Relaxed structures from a DFT study of CH2 adsorbed on W(110)

They can include metastable forms and reference structures, such as a clean host or a free molecule. Learned potentials proposed many of the starting structures, and made any amorphous part.

A slab (CH2W64), relaxed in rev-vdW-DF2 with the first 32 atoms held:
67
Lattice="10.9878 0 0 -3.6626 10.3594 0 0 0 22.5" pbc="T T F"
W 0 0 6
W 2.747 0 6
W 5.494 0 6
W 8.241 0 6
W -0.916 2.59 6
W 1.831 2.59 6
W 4.578 2.59 6
W 7.325 2.59 6
W -1.831 5.18 6
W 0.916 5.18 6
W 3.663 5.18 6
W 6.41 5.18 6
W -2.747 7.769 6
W 0 7.769 6
W 2.747 7.769 6
W 5.494 7.769 6
W 0.916 1.295 8.243
W 3.663 1.295 8.243
W 6.41 1.295 8.243
W 9.156 1.295 8.243
W 0 3.885 8.243
W 2.747 3.885 8.243
W 5.494 3.885 8.243
W 8.241 3.885 8.243
W -0.916 6.475 8.243
W 1.831 6.475 8.243
W 4.578 6.475 8.243
W 7.325 6.475 8.243
W -1.831 9.064 8.243
W 0.916 9.064 8.243
W 3.663 9.064 8.243
W 6.41 9.064 8.243
W 0 0.003 10.486
W 5.49 0.003 10.502
W 8.237 0.007 10.494
W -0.912 2.588 10.487
W 1.834 2.588 10.487
W 4.589 2.59 10.496
W 7.342 2.592 10.472
W -1.831 5.18 10.493
W 0.918 5.176 10.487
W 3.66 5.179 10.486
W 6.41 5.179 10.492
W -2.746 7.769 10.492
W 0.003 7.753 10.472
W 2.739 7.771 10.494
W 5.492 7.771 10.487
W -0.912 10.349 10.496
W 5.493 3.9 12.647
W 8.239 3.871 12.649
W -0.903 6.481 12.65
W -1.846 9.06 12.647
W 0.917 1.293 12.66
W 3.613 1.33 12.69
W 6.423 1.303 12.697
W 9.152 1.292 12.66
W 0.002 3.883 12.652
W 2.749 3.884 12.66
W 1.833 6.479 12.66
W 4.577 6.476 12.656
W 7.333 6.469 12.66
W 0.912 9.049 12.697
W 3.706 9.034 12.656
W 6.408 9.065 12.656
C 5.002 0.348 14.103
H 4.111 0.979 14.555
H 5.458 0.024 15.05

A slab (CH2W64), relaxed in rev-vdW-DF2 with the first 32 atoms held:
67
Lattice="10.9878 0 0 -3.6626 10.3594 0 0 0 22.5" pbc="T T F"
W 0 0 6
W 2.747 0 6
W 5.494 0 6
W 8.241 0 6
W -0.916 2.59 6
W 1.831 2.59 6
W 4.578 2.59 6
W 7.325 2.59 6
W -1.831 5.18 6
W 0.916 5.18 6
W 3.663 5.18 6
W 6.41 5.18 6
W -2.747 7.769 6
W 0 7.769 6
W 2.747 7.769 6
W 5.494 7.769 6
W 0.916 1.295 8.243
W 3.663 1.295 8.243
W 6.41 1.295 8.243
W 9.156 1.295 8.243
W 0 3.885 8.243
W 2.747 3.885 8.243
W 5.494 3.885 8.243
W 8.241 3.885 8.243
W -0.916 6.475 8.243
W 1.831 6.475 8.243
W 4.578 6.475 8.243
W 7.325 6.475 8.243
W -1.831 9.064 8.243
W 0.916 9.064 8.243
W 3.663 9.064 8.243
W 6.41 9.064 8.243
W 0.013 0 10.495
W 2.762 0.012 10.467
W 5.499 0 10.489
W -0.915 2.588 10.488
W 1.831 2.592 10.491
W 4.581 2.592 10.492
W 7.329 2.586 10.49
W 0.91 5.185 10.491
W 3.66 5.18 10.49
W 6.408 5.165 10.47
W 9.151 5.18 10.497
W -2.749 7.774 10.495
W -0.004 7.777 10.499
W 2.748 7.771 10.485
W 5.501 7.766 10.494
W 4.586 10.357 10.489
W 3.661 1.279 12.648
W 5.503 3.885 12.646
W 4.571 6.475 12.643
W 0.91 1.294 12.652
W 6.416 1.29 12.656
W 9.165 1.284 12.654
W -0.004 3.884 12.656
W 2.752 3.876 12.655
W 8.243 3.896 12.657
W -0.86 6.45 12.672
W 1.835 6.481 12.657
W 7.322 6.468 12.687
W -1.799 9.076 12.697
W 0.92 9.063 12.66
W 3.675 9.055 12.655
W 6.393 9.057 12.7
C 7.83 8.111 14.131
H 7.889 7.015 14.53
H 7.76 8.638 15.098

A slab (CH2W64), relaxed in rev-vdW-DF2 with the first 32 atoms held:
67
Lattice="10.9878 0 0 -3.6626 10.3594 0 0 0 22.5" pbc="T T F"
W 0 0 6
W 2.747 0 6
W 5.494 0 6
W 8.241 0 6
W -0.916 2.59 6
W 1.831 2.59 6
W 4.578 2.59 6
W 7.325 2.59 6
W -1.831 5.18 6
W 0.916 5.18 6
W 3.663 5.18 6
W 6.41 5.18 6
W -2.747 7.769 6
W 0 7.769 6
W 2.747 7.769 6
W 5.494 7.769 6
W 0.916 1.295 8.243
W 3.663 1.295 8.243
W 6.41 1.295 8.243
W 9.156 1.295 8.243
W 0 3.885 8.243
W 2.747 3.885 8.243
W 5.494 3.885 8.243
W 8.241 3.885 8.243
W -0.916 6.475 8.243
W 1.831 6.475 8.243
W 4.578 6.475 8.243
W 7.325 6.475 8.243
W -1.831 9.064 8.243
W 0.916 9.064 8.243
W 3.663 9.064 8.243
W 6.41 9.064 8.243
W 8.234 0.004 10.494
W -0.913 2.59 10.49
W 1.837 2.585 10.491
W 4.584 2.589 10.496
W 7.327 2.604 10.47
W 0.916 5.178 10.491
W 3.662 5.181 10.488
W 6.405 5.183 10.49
W 9.154 5.178 10.492
W -0.015 7.758 10.467
W 2.733 7.769 10.495
W 5.486 7.772 10.489
W 8.235 7.769 10.489
W -0.911 10.352 10.499
W 1.833 10.354 10.495
W 7.324 10.358 10.485
W 9.164 1.295 12.643
W 8.232 3.884 12.646
W -0.914 6.49 12.648
W 0.912 1.288 12.657
W 3.607 1.319 12.672
W 6.413 1.301 12.687
W -0.005 3.893 12.655
W 2.751 3.886 12.656
W 5.492 3.873 12.657
W 1.837 6.475 12.652
W 4.571 6.485 12.654
W 7.319 6.479 12.656
W -1.835 9.065 12.66
W 0.884 9.053 12.697
W 3.68 9.072 12.7
W 6.398 9.074 12.655
C 2.243 10.017 14.131
H 5.843 0.754 14.528
H 2.317 9.494 15.1

A slab (CH2W64), relaxed in rev-vdW-DF2 with the first 32 atoms held:
67
Lattice="10.9878 0 0 -3.6626 10.3594 0 0 0 22.5" pbc="T T F"
W 0 0 6
W 2.747 0 6
W 5.494 0 6
W 8.241 0 6
W -0.916 2.59 6
W 1.831 2.59 6
W 4.578 2.59 6
W 7.325 2.59 6
W -1.831 5.18 6
W 0.916 5.18 6
W 3.663 5.18 6
W 6.41 5.18 6
W -2.747 7.769 6
W 0 7.769 6
W 2.747 7.769 6
W 5.494 7.769 6
W 0.916 1.295 8.243
W 3.663 1.295 8.243
W 6.41 1.295 8.243
W 9.156 1.295 8.243
W 0 3.885 8.243
W 2.747 3.885 8.243
W 5.494 3.885 8.243
W 8.241 3.885 8.243
W -0.916 6.475 8.243
W 1.831 6.475 8.243
W 4.578 6.475 8.243
W 7.325 6.475 8.243
W -1.831 9.064 8.243
W 0.916 9.064 8.243
W 3.663 9.064 8.243
W 6.41 9.064 8.243
W 5.499 0 10.494
W 8.236 0.012 10.495
W 10.986 0 10.488
W -0.914 2.59 10.491
W 1.838 2.586 10.491
W 4.586 2.588 10.499
W 7.331 2.608 10.467
W -1.831 5.183 10.492
W 0.916 5.177 10.49
W 3.663 5.181 10.485
W 6.408 5.185 10.489
W -0.013 7.763 10.47
W 2.741 7.775 10.494
W 5.489 7.776 10.489
W 8.236 7.772 10.49
W -0.913 10.354 10.496
W 8.226 3.878 12.648
W -0.918 6.482 12.645
W 1.833 6.468 12.643
W 0.916 1.29 12.656
W 3.622 1.339 12.673
W 6.409 1.329 12.697
W 9.158 1.289 12.652
W -0.01 3.886 12.656
W 2.752 3.89 12.657
W 5.492 3.888 12.66
W 4.565 6.483 12.655
W 7.319 6.479 12.656
W 3.661 9.047 12.702
W -1.821 9.07 12.656
W 0.91 9.059 12.687
W 6.397 9.068 12.654
C 2.287 10.086 14.13
H 1.234 9.771 14.528
H 2.797 10.21 15.102
